Relaxed structures from a DFT study of these cases:
- Si in place of one W atom 1.2 Å below the Si-terminated tetragonal WSi2(112) surface
- Si in place of one W atom 3.1 Å below the Si-terminated tetragonal WSi2(112) surface
- Si in place of one W atom 5.1 Å below the Si-terminated tetragonal WSi2(112) surface

They can include metastable forms, forms that only their symmetry keeps from distorting, and reference structures, such as a clean host or a free molecule. Many lattices were held, and may come from another functional. Learned potentials proposed many of the starting structures, and made any amorphous part.

A slab (49 Si and 19 W atoms), relaxed in rev-vdW-DF2 with the first 20 atoms held:
68
Lattice="9.1245 0 0 -4.5622 9.0855 0 0 0 24" pbc="T T F"
Si 2.281 3.577 5.5
Si 6.843 3.577 5.5
Si -2.281 8.12 5.5
Si 2.281 8.12 5.5
Si 0 2.423 6.17
Si 4.562 2.423 6.17
Si 0 6.966 6.17
Si 4.562 6.966 6.17
W 2.281 1.302 6.821
W 6.843 1.302 6.821
W -2.281 5.844 6.821
W 2.281 5.844 6.821
Si 0 0.18 7.473
Si 4.562 0.18 7.473
Si 0 4.723 7.473
Si 4.562 4.723 7.473
Si 2.281 3.569 8.143
Si 6.843 3.569 8.143
Si -2.281 8.111 8.143
Si 2.281 8.111 8.143
W -0.011 2.437 8.817
W 4.573 2.437 8.824
W 0.003 6.98 8.821
W 4.558 6.982 8.809
Si 2.28 1.303 9.413
Si 6.842 1.299 9.418
Si -2.282 5.847 9.411
Si 2.278 5.844 9.43
Si 4.564 0.149 10.113
Si 0.004 0.153 10.098
Si 0.008 4.703 10.131
Si 4.552 4.701 10.105
W 2.275 3.563 10.761
W 6.847 3.581 10.795
W -2.279 8.119 10.755
W 2.278 8.098 10.817
Si 4.54 2.44 11.449
Si 0.012 2.455 11.442
Si 4.552 6.975 11.422
Si 0.006 6.978 11.465
Si 2.29 1.304 12.1
Si 6.848 1.311 12.082
Si 2.274 5.806 12.102
Si -2.279 5.855 12.083
W 0 0.159 12.717
W 4.544 4.705 12.711
W 4.571 0.147 12.76
W 0.021 4.711 12.793
Si -2.276 8.095 13.348
Si 2.332 3.61 13.448
Si 6.737 3.593 13.359
Si 2.273 8.188 13.441
Si 4.592 7.006 14.041
Si 0.117 2.344 14.098
Si 4.588 2.412 14.188
Si -0.11 6.954 14.175
W 6.895 1.382 14.622
W -2.382 5.861 14.634
W 2.314 1.202 14.662
Si 0.972 4.844 15.224
Si 4.676 0.132 15.386
Si 9.054 0.138 15.357
Si 4.386 4.954 15.37
Si 2.504 6.787 15.463
Si -1.407 3.705 15.577
Si -2.444 8.03 15.872
Si 2.638 3.257 16.02
Si 2.24 8.825 16.681

A slab (49 Si and 19 W atoms), relaxed in rev-vdW-DF2 with the first 20 atoms held:
68
Lattice="9.1245 0 0 -4.5622 9.0855 0 0 0 24" pbc="T T F"
Si 2.281 3.577 5.5
Si 6.843 3.577 5.5
Si -2.281 8.12 5.5
Si 2.281 8.12 5.5
Si 0 2.423 6.17
Si 4.562 2.423 6.17
Si 0 6.966 6.17
Si 4.562 6.966 6.17
W 2.281 1.302 6.821
W 6.843 1.302 6.821
W -2.281 5.844 6.821
W 2.281 5.844 6.821
Si 0 0.18 7.473
Si 4.562 0.18 7.473
Si 0 4.723 7.473
Si 4.562 4.723 7.473
Si 2.281 3.569 8.143
Si 6.843 3.569 8.143
Si -2.281 8.111 8.143
Si 2.281 8.111 8.143
W -0.005 2.436 8.817
W 4.568 2.439 8.818
W 0.003 6.984 8.809
W 4.558 6.98 8.823
Si 2.28 1.301 9.41
Si 6.84 1.3 9.42
Si -2.281 5.845 9.414
Si 2.281 5.843 9.427
Si 0.001 0.151 10.107
Si 4.562 0.163 10.109
Si 0.002 4.7 10.105
Si 4.563 4.699 10.128
W 2.287 3.57 10.751
W 6.84 3.576 10.785
W -2.279 8.117 10.757
W 2.273 8.094 10.796
Si 0.005 2.431 11.436
Si -0.009 6.985 11.446
Si 4.553 2.461 11.468
Si 4.565 6.976 11.468
Si 2.28 1.316 12.081
Si 6.843 1.302 12.102
Si -2.277 5.841 12.091
Si 2.254 5.79 12.098
W 0.004 0.145 12.721
W 4.556 0.192 12.73
W -0.014 4.682 12.716
W 4.557 4.721 12.812
Si -2.252 8.114 13.346
Si 2.299 8.133 13.312
Si 6.842 3.52 13.395
Si 2.25 3.592 13.402
Si -0.001 2.431 14.148
Si 0.002 6.961 14.111
Si 4.548 2.461 14.23
Si 4.723 7.017 14.235
W 2.246 1.306 14.628
W -2.198 5.808 14.623
W 6.857 1.188 14.655
Si 2.959 5.423 15.033
Si 0.01 0.167 15.397
Si 4.53 0.302 15.403
Si -0.049 4.702 15.4
Si 4.981 4.538 15.584
Si 1.839 7.507 15.553
Si -2.192 8.043 15.824
Si 7.087 3.328 15.914
Si 1.88 3.361 16.084

A slab (49 Si and 19 W atoms), relaxed in rev-vdW-DF2 with the first 20 atoms held:
68
Lattice="9.1245 0 0 -4.5622 9.0855 0 0 0 24" pbc="T T F"
Si 2.281 3.577 5.5
Si 6.843 3.577 5.5
Si -2.281 8.12 5.5
Si 2.281 8.12 5.5
Si 0 2.423 6.17
Si 4.562 2.423 6.17
Si 0 6.966 6.17
Si 4.562 6.966 6.17
W 2.281 1.302 6.821
W 6.843 1.302 6.821
W -2.281 5.844 6.821
W 2.281 5.844 6.821
Si 0 0.18 7.473
Si 4.562 0.18 7.473
Si 0 4.723 7.473
Si 4.562 4.723 7.473
Si 2.281 3.569 8.143
Si 6.843 3.569 8.143
Si -2.281 8.111 8.143
Si 2.281 8.111 8.143
W 0.001 2.418 8.828
W -0.001 6.979 8.846
W 4.562 6.97 8.843
W 4.562 2.459 8.892
Si 2.283 1.296 9.433
Si 6.839 1.295 9.431
Si -2.298 5.855 9.429
Si 2.297 5.855 9.429
Si -0.001 4.67 9.909
Si 0 0.116 10.108
Si 4.563 0.157 10.137
Si 4.563 4.707 10.147
W 2.206 3.595 10.844
W 6.918 3.595 10.842
W -2.282 8.105 10.801
W 2.283 8.107 10.799
Si -0.001 2.304 11.367
Si 4.563 2.441 11.52
Si 0.001 7.029 11.47
Si 4.563 7.005 11.489
Si 2.293 1.283 12.148
Si 6.832 1.282 12.148
Si -2.33 5.864 12.158
Si 2.334 5.865 12.156
Si 0.006 4.617 12.299
W 4.563 4.716 12.743
W 4.562 0.118 12.759
W 0.002 0.179 12.762
Si 2.472 3.53 13.406
Si 6.654 3.531 13.406
Si -2.269 8.108 13.435
Si 2.269 8.107 13.437
Si 4.563 7.007 14.211
Si -0.001 2.289 14.46
Si 4.564 2.55 14.525
Si -0.001 7.166 14.498
W 2.294 1.29 14.695
W 6.828 1.288 14.693
Si 0.001 4.723 14.678
W -2.325 5.839 14.685
W 2.326 5.838 14.683
Si 0.003 0.083 15.406
Si 4.564 0.254 15.432
Si 4.563 4.783 15.438
Si 1.991 3.583 15.889
Si 7.151 3.583 15.882
Si -2.291 8.047 16.033
Si 2.301 8.045 16.034

A slab (49 Si and 19 W atoms), relaxed in rev-vdW-DF2 with the first 20 atoms held:
68
Lattice="9.1245 0 0 -4.5622 9.0855 0 0 0 24" pbc="T T F"
Si 2.281 3.577 5.5
Si 6.843 3.577 5.5
Si -2.281 8.12 5.5
Si 2.281 8.12 5.5
Si 0 2.423 6.17
Si 4.562 2.423 6.17
Si 0 6.966 6.17
Si 4.562 6.966 6.17
W 2.281 1.302 6.821
W 6.843 1.302 6.821
W -2.281 5.844 6.821
W 2.281 5.844 6.821
Si 0 0.18 7.473
Si 4.562 0.18 7.473
Si 0 4.723 7.473
Si 4.562 4.723 7.473
Si 2.281 3.569 8.143
Si 6.843 3.569 8.143
Si -2.281 8.111 8.143
Si 2.281 8.111 8.143
W 0.002 2.434 8.793
W 4.559 2.442 8.84
W -0.001 6.981 8.816
W 4.562 6.982 8.81
Si 2.271 1.296 9.418
Si 6.85 1.297 9.415
Si -2.286 5.837 9.408
Si 2.284 5.837 9.41
Si 4.563 0.146 10.121
Si -0.002 0.17 10.115
Si 4.567 4.712 10.124
Si -0.001 4.703 10.199
W 2.271 3.565 10.774
W 6.852 3.566 10.766
W -2.289 8.098 10.765
W 2.286 8.1 10.761
Si -0.001 2.489 11.432
Si 4.565 2.443 11.476
Si 0.003 6.989 11.451
Si 4.561 6.969 11.454
Si 2.274 1.291 12.094
Si 6.838 1.289 12.077
Si -2.19 5.802 12.088
Si 2.201 5.794 12.09
W 4.558 0.146 12.726
W 0 0.196 12.718
W 4.577 4.703 12.75
Si 2.403 3.548 13.331
Si -2.272 8.098 13.336
Si 2.259 8.067 13.343
Si 6.787 3.539 13.351
Si -0.015 4.712 14.217
Si 4.567 6.982 14.165
Si -0.063 2.305 14.266
Si 4.54 2.465 14.25
Si 0.011 7.163 14.398
W 6.815 1.232 14.62
W 2.315 5.8 14.628
W 2.259 1.285 14.671
W -2.236 5.817 14.658
Si -0.048 0.119 15.352
Si 4.543 0.252 15.396
Si 4.572 4.748 15.42
Si 1.565 3.585 15.845
Si -2.401 8.05 15.829
Si 2.238 8.012 15.884
Si 6.627 3.397 15.969
Si -0.613 4.706 16.655

A slab (49 Si and 19 W atoms), relaxed in rev-vdW-DF2 with the first 20 atoms held:
68
Lattice="9.1245 0 0 -4.5622 9.0855 0 0 0 24" pbc="T T F"
Si 2.281 3.577 5.5
Si 6.843 3.577 5.5
Si -2.281 8.12 5.5
Si 2.281 8.12 5.5
Si 0 2.423 6.17
Si 4.562 2.423 6.17
Si 0 6.966 6.17
Si 4.562 6.966 6.17
W 2.281 1.302 6.821
W 6.843 1.302 6.821
W -2.281 5.844 6.821
W 2.281 5.844 6.821
Si 0 0.18 7.473
Si 4.562 0.18 7.473
Si 0 4.723 7.473
Si 4.562 4.723 7.473
Si 2.281 3.569 8.143
Si 6.843 3.569 8.143
Si -2.281 8.111 8.143
Si 2.281 8.111 8.143
W 0.001 2.434 8.795
W 4.561 2.44 8.835
W -0.001 6.979 8.811
W 4.561 6.983 8.806
Si 2.27 1.295 9.417
Si 6.852 1.297 9.419
Si -2.286 5.837 9.412
Si 2.286 5.84 9.414
Si 4.564 0.141 10.113
Si -0.003 0.17 10.123
Si 4.567 4.712 10.122
Si 0 4.703 10.194
W 2.268 3.565 10.767
W 6.857 3.566 10.774
W -2.287 8.097 10.758
W 2.285 8.101 10.766
Si -0.002 2.491 11.449
Si 0.005 6.978 11.446
Si 4.567 2.44 11.458
Si 4.561 6.972 11.459
Si 2.275 1.29 12.087
Si 6.84 1.299 12.093
Si -2.181 5.792 12.097
Si 2.204 5.792 12.108
W 4.555 0.141 12.708
W -0.002 0.21 12.732
W 4.569 4.692 12.726
Si 2.316 3.575 13.303
Si -2.28 8.084 13.311
Si 2.266 8.075 13.346
Si 6.864 3.589 13.37
Si 4.564 2.439 14.137
Si 4.557 6.986 14.153
Si -0.003 7.063 14.29
Si -0.034 2.333 14.384
W 6.802 1.236 14.632
W -2.308 5.833 14.645
W 2.323 5.786 14.64
W 2.293 1.273 14.658
Si 0.009 4.657 14.958
Si 4.547 0.173 15.336
Si -0.054 0.121 15.356
Si 4.587 4.758 15.356
Si 2.348 3.518 15.8
Si -2.402 8.041 15.803
Si 2.181 8.025 15.885
Si 6.565 3.408 15.981
Si -1.117 4.901 17.035

A slab (49 Si and 19 W atoms), relaxed in rev-vdW-DF2 with the first 20 atoms held:
68
Lattice="9.1245 0 0 -4.5622 9.0855 0 0 0 24" pbc="T T F"
Si 2.281 3.577 5.5
Si 6.843 3.577 5.5
Si -2.281 8.12 5.5
Si 2.281 8.12 5.5
Si 0 2.423 6.17
Si 4.562 2.423 6.17
Si 0 6.966 6.17
Si 4.562 6.966 6.17
W 2.281 1.302 6.821
W 6.843 1.302 6.821
W -2.281 5.844 6.821
W 2.281 5.844 6.821
Si 0 0.18 7.473
Si 4.562 0.18 7.473
Si 0 4.723 7.473
Si 4.562 4.723 7.473
Si 2.281 3.569 8.143
Si 6.843 3.569 8.143
Si -2.281 8.111 8.143
Si 2.281 8.111 8.143
W -0.006 2.426 8.84
W 4.567 2.424 8.841
W 0 6.986 8.824
W 4.563 6.986 8.822
Si 2.28 1.316 9.419
Si 6.843 1.337 9.406
Si -2.282 5.847 9.433
Si 2.281 5.859 9.371
Si 0.055 0.152 10.099
Si 4.509 0.15 10.103
Si 0.003 4.713 10.11
Si 4.557 4.712 10.108
W 2.283 3.612 10.764
W 6.839 3.57 10.788
W -2.283 8.128 10.772
Si 2.287 8.303 11.099
Si 4.617 6.999 11.45
Si 0.003 2.464 11.479
Si 4.556 2.464 11.482
Si -0.058 7 11.453
Si 2.279 1.308 12.095
Si -2.283 5.851 12.111
Si 6.841 1.431 12.239
Si 2.28 5.852 12.158
W -0.051 0.16 12.706
W 4.609 0.162 12.71
W 0.003 4.736 12.719
W 4.556 4.738 12.721
Si 2.28 3.576 13.371
Si 6.841 3.616 13.427
Si -2.283 8.107 13.369
Si 2.275 8.151 13.609
Si 0 2.521 14.315
Si 4.56 2.518 14.315
Si -0.007 7.04 14.319
Si 4.572 7.041 14.319
W 2.277 1.279 14.628
W 6.841 1.332 14.716
W -2.285 5.847 14.673
W 2.277 5.837 14.675
Si 0.004 0.214 15.372
Si 4.589 0.213 15.378
Si 0.005 4.755 15.369
Si 4.555 4.753 15.368
Si 2.28 3.51 15.913
Si -2.167 8.073 15.932
Si 6.851 3.548 15.996
Si 2.42 8.056 16.102
